Relaxed crystal structures

TiCrH4 (R-3m), relaxed in r2SCAN:
{"group": "R-3m", "cell": {"a": 3.085, "c": 15.28}, "sites": [["Cr", "3a", 0, 0, 0], ["Ti", "3b", 0, 0, 0.5], ["H", "6c", 0, 0, 0.1247], ["H", "6c", 0, 0, 0.3747]]}

TiCrH4 (P4/mmm), relaxed in r2SCAN:
{"group": "P4/mmm", "cell": {"a": 3.118, "c": 4.296}, "sites": [["Cr", "1a", 0, 0, 0], ["Ti", "1d", 0.5, 0.5, 0.5], ["H", "4i", 0, 0.5, 0.2426]]}

Cr2TiSe4 (C2/m), relaxed in r2SCAN:
{"group": "C2/m", "cell": {"a": 13.604, "b": 3.649, "c": 6.488, "beta": 117.96}, "sites": [["Cr", "4i", 0.2619, 0, 0.2784], ["Ti", "2a", 0, 0, 0], ["Se", "4i", 0.1266, 0, 0.4485], ["Se", "4i", 0.3658, 0, 0.0276]]}
